Relaxed structures: C2/m PaOBr3(001) on R-3m RbDyS2(10-14)

2 cells of PaOBr3(001) on 2 of RbDyS2(10-14), with [010] along [1-210]; the film is strained by +3.5% and +1.1% in the plane and −2.0% along its normal. The learned potential PET-MAD placed the film on the substrate, for up to three pairs of terminations. DFT then relaxed up to 6 Å on each side of the interface, with the rest of the substrate held and the rest of the film rigid, and the same atoms of each slab alone.

The interface (36 Br, 14 Dy, 12 O, 12 Pa, 14 Rb and 28 S atoms), relaxed in r2SCAN+rVV10:
116
Lattice="4.0413 0 0 0 17.852 0 0 0 60.48" pbc="T T F"
S 2.022 0.534 7.629
Rb 0.006 6.785 7.586
S 2.022 9.46 7.629
Rb 0.006 15.711 7.586
Dy 4.041 2.259 8.065
S 2.022 4.17 8.054
Dy 4.041 11.185 8.065
S 2.022 13.095 8.054
S 0 2.357 10.705
S 0 11.283 10.705
Dy 2.02 4.267 10.813
Rb 2.023 8.653 10.806
Dy 2.02 13.193 10.813
Rb 2.023 17.579 10.806
S 0 6.104 11.027
S 0 15.03 11.027
S 2.021 4.206 13.595
S 2.021 13.132 13.595
Rb 0 1.607 13.82
Dy 0 6.07 13.82
Rb 0 10.533 13.82
Dy 0 14.996 13.82
S 2.021 7.934 14.046
S 2.021 16.86 14.046
S 0 6.036 16.579
S 0 14.962 16.579
Rb 2.021 3.437 16.804
Dy 2.021 7.9 16.804
Rb 2.021 12.363 16.804
Dy 2.021 16.826 16.804
S 0 0.838 17.029
S 0 9.764 17.029
S 2.021 7.865 19.562
S 2.021 16.791 19.562
Dy 0 0.804 19.787
Rb 0 5.267 19.787
Dy 0 9.73 19.787
Rb 0 14.193 19.787
S 2.021 2.668 20.013
S 2.021 11.594 20.013
S 0.025 0.759 22.559
S 4.016 9.685 22.559
Dy 2.055 2.577 22.776
Rb 2.024 7.151 22.837
Dy 1.986 11.504 22.776
Rb 2.017 16.078 22.838
S 0.042 4.485 22.922
S 3.998 13.411 22.922
S 2.111 2.621 25.517
S 1.928 11.549 25.516
Dy 0.083 4.534 25.558
Dy 3.956 13.461 25.557
S 2.113 6.274 25.975
S 1.926 15.202 25.976
Rb 4.031 0.03 26.468
Rb 0.009 8.956 26.455
Br 0.821 3.878 28.553
Br 3.197 12.809 28.553
Br 2.94 6.891 30.113
Br 1.071 15.822 30.111
Pa 2.962 4.28 30.713
Pa 1.05 13.21 30.713
Br 2.935 1.604 30.889
Br 1.079 10.535 30.892
O 0.954 4.396 31.536
O 3.058 13.328 31.535
O 2.989 4.654 32.949
O 1.023 13.579 32.95
Br 0.99 7.399 33.714
Br 3.01 16.325 33.714
Pa 0.996 4.72 33.834
Pa 3.016 13.646 33.834
Br 1.002 2.062 34.179
Br 3.022 10.988 34.179
Br 3.017 4.867 35.964
Br 0.996 13.793 35.964
Br 3.015 8.392 36.929
Br 0.994 17.318 36.929
Br 3.009 2.248 38.72
Br 0.988 11.174 38.72
Pa 0.995 8.514 39.06
Pa 3.015 17.439 39.06
Br 1.003 5.835 39.182
Br 3.023 14.761 39.182
O 3.015 8.556 39.929
O 0.995 17.482 39.929
O 3.015 0.012 41.31
O 0.995 8.938 41.31
Br 0.99 2.739 42.055
Br 3.01 11.665 42.055
Pa 0.996 0.06 42.175
Pa 3.016 8.986 42.175
Br 3.022 6.328 42.52
Br 1.002 15.254 42.52
Br 3.017 0.207 44.305
Br 0.996 9.133 44.305
Br 3.015 3.732 45.27
Br 0.994 12.658 45.27
Br 0.988 6.514 47.062
Br 3.009 15.44 47.062
Pa 0.995 3.854 47.401
Pa 3.015 12.78 47.401
Br 1.003 1.175 47.523
Br 3.023 10.101 47.523
O 3.011 3.92 48.282
O 0.991 12.846 48.282
O 0.991 4.109 49.792
O 3.011 13.035 49.792
Br 3.014 6.876 50.432
Br 0.993 15.802 50.432
Pa 3.008 4.213 50.65
Pa 0.987 13.139 50.65
Br 3.028 1.562 50.98
Br 1.007 10.488 50.98
Br 0.994 4.447 52.835
Br 3.015 13.373 52.835

The strained slab of C2/m PaOBr3(001) alone (36 Br, 12 O and 12 Pa atoms), relaxed in r2SCAN+rVV10:
60
Lattice="4.0413 0 0 0 17.852 0 0 0 38.4" pbc="T T F"
Br 0.994 4.319 7.124
Br 3.013 13.245 7.124
Br 3.014 7.158 8.929
Br 0.99 16.084 8.928
Pa 3.014 4.52 9.274
Pa 0.991 13.446 9.274
Br 3.015 1.865 9.43
Br 0.992 10.791 9.43
O 0.994 4.591 10.137
O 3.012 13.517 10.137
O 3.015 4.788 11.551
O 0.993 13.714 11.551
Br 0.987 7.527 12.296
Br 3.008 16.453 12.296
Pa 0.994 4.848 12.417
Pa 3.014 13.774 12.417
Br 0.999 2.19 12.761
Br 3.02 11.116 12.761
Br 3.015 4.995 14.547
Br 0.994 13.921 14.547
Br 3.013 8.52 15.512
Br 0.992 17.446 15.512
Br 3.007 2.376 17.303
Br 0.986 11.302 17.303
Pa 0.992 8.642 17.643
Pa 3.013 17.567 17.643
Br 1 5.963 17.765
Br 3.021 14.889 17.765
O 3.013 8.684 18.512
O 0.993 17.61 18.512
O 3.013 0.14 19.893
O 0.993 9.066 19.893
Br 0.987 2.867 20.638
Br 3.008 11.793 20.638
Pa 0.994 0.188 20.758
Pa 3.014 9.114 20.758
Br 3.02 6.456 21.103
Br 0.999 15.382 21.103
Br 3.015 0.335 22.888
Br 0.994 9.261 22.888
Br 3.013 3.86 23.853
Br 0.992 12.786 23.853
Br 0.986 6.642 25.644
Br 3.007 15.568 25.644
Pa 0.992 3.982 25.984
Pa 3.013 12.908 25.984
Br 1 1.303 26.106
Br 3.021 10.229 26.106
O 3.009 4.048 26.865
O 0.988 12.974 26.865
O 0.989 4.237 28.374
O 3.009 13.163 28.374
Br 3.011 7.004 29.015
Br 0.991 15.93 29.015
Pa 3.006 4.341 29.233
Pa 0.985 13.267 29.233
Br 3.025 1.69 29.562
Br 1.005 10.616 29.562
Br 0.992 4.575 31.418
Br 3.012 13.501 31.418
